Relaxed crystal structures

LuSeCl (Pmmn), relaxed in r2SCAN+rVV10:
{"group": "Pmmn", "origin": 2, "cell": {"a": 3.914, "b": 5.509, "c": 7.504}, "sites": [["Lu", "2a", 0.25, 0.25, 0.1505], ["Se", "2b", 0.25, 0.75, 0.1169], ["Cl", "2b", 0.25, 0.75, 0.6215]]}

LuSI (Pmmn), relaxed in r2SCAN+rVV10:
{"group": "Pmmn", "origin": 2, "cell": {"a": 4.053, "b": 5.239, "c": 9.079}, "sites": [["Lu", "2a", 0.25, 0.25, 0.1178], ["S", "2b", 0.25, 0.75, 0.075], ["I", "2b", 0.25, 0.75, 0.6433]]}

LuOI (P4/nmm), relaxed in r2SCAN+rVV10:
{"group": "P4/nmm", "origin": 2, "cell": {"a": 3.842, "c": 9.159}, "sites": [["Lu", "2c", 0.25, 0.25, 0.116], ["O", "2a", 0.75, 0.25, 0], ["I", "2c", 0.25, 0.25, 0.6788]]}

Lu2NI2F (P-4m2), relaxed in r2SCAN+rVV10:
{"group": "P-4m2", "cell": {"a": 3.851, "c": 9.227}, "sites": [["Lu", "2g", 0, 0.5, 0.123], ["N", "1a", 0, 0, 0], ["F", "1b", 0.5, 0.5, 0], ["I", "2g", 0, 0.5, 0.6766]]}

LuSeF (Pmmn), relaxed in r2SCAN+rVV10:
{"group": "Pmmn", "origin": 2, "cell": {"a": 3.719, "b": 5.5, "c": 6.6}, "sites": [["Lu", "2a", 0.25, 0.25, 0.172], ["Se", "2b", 0.25, 0.75, 0.1533], ["F", "2b", 0.25, 0.75, 0.6659]]}

LuOF (R-3m), relaxed in r2SCAN+rVV10:
{"group": "R-3m", "cell": {"a": 3.603, "c": 21.426}, "sites": [["Lu", "6c", 0, 0, 0.3991], ["O", "6c", 0, 0, 0.2951], ["F", "6c", 0, 0, 0.1182]]}

LaOF (R-3m), relaxed in r2SCAN+rVV10:
{"group": "R-3m", "cell": {"a": 3.963, "c": 21.658}, "sites": [["La", "6c", 0, 0, 0.4039], ["O", "6c", 0, 0, 0.2944], ["F", "6c", 0, 0, 0.1218]]}

LuOBr (P4/nmm), relaxed in r2SCAN+rVV10:
{"group": "P4/nmm", "origin": 2, "cell": {"a": 3.743, "c": 8.298}, "sites": [["Lu", "2c", 0.25, 0.25, 0.1334], ["O", "2a", 0.75, 0.25, 0], ["Br", "2c", 0.25, 0.25, 0.67]]}

LuTeI (Pmmn), relaxed in r2SCAN+rVV10:
{"group": "Pmmn", "origin": 2, "cell": {"a": 4.223, "b": 5.987, "c": 8.591}, "sites": [["Lu", "2a", 0.25, 0.25, 0.1318], ["Te", "2b", 0.25, 0.75, 0.1182], ["I", "2b", 0.25, 0.75, 0.6242]]}

LuSI (R-3m), relaxed in r2SCAN+rVV10:
{"group": "R-3m", "cell": {"a": 4.338, "c": 32.755}, "sites": [["Lu", "6c", 0, 0, 0.3873], ["S", "6c", 0, 0, 0.3026], ["I", "6c", 0, 0, 0.1146]]}

LuOCl (R-3m), relaxed in r2SCAN+rVV10:
{"group": "R-3m", "cell": {"a": 3.685, "c": 27.664}, "sites": [["Lu", "6c", 0, 0, 0.3839], ["O", "6c", 0, 0, 0.3032], ["Cl", "6c", 0, 0, 0.1125]]}

LuSeF (Cmcm), relaxed in r2SCAN+rVV10:
{"group": "Cmcm", "cell": {"a": 5.473, "b": 11.057, "c": 3.994}, "sites": [["Lu", "4c", 0, 0.1478, 0.25], ["Se", "4c", 0, 0.6629, 0.25], ["F", "4c", 0, 0.9412, 0.25]]}
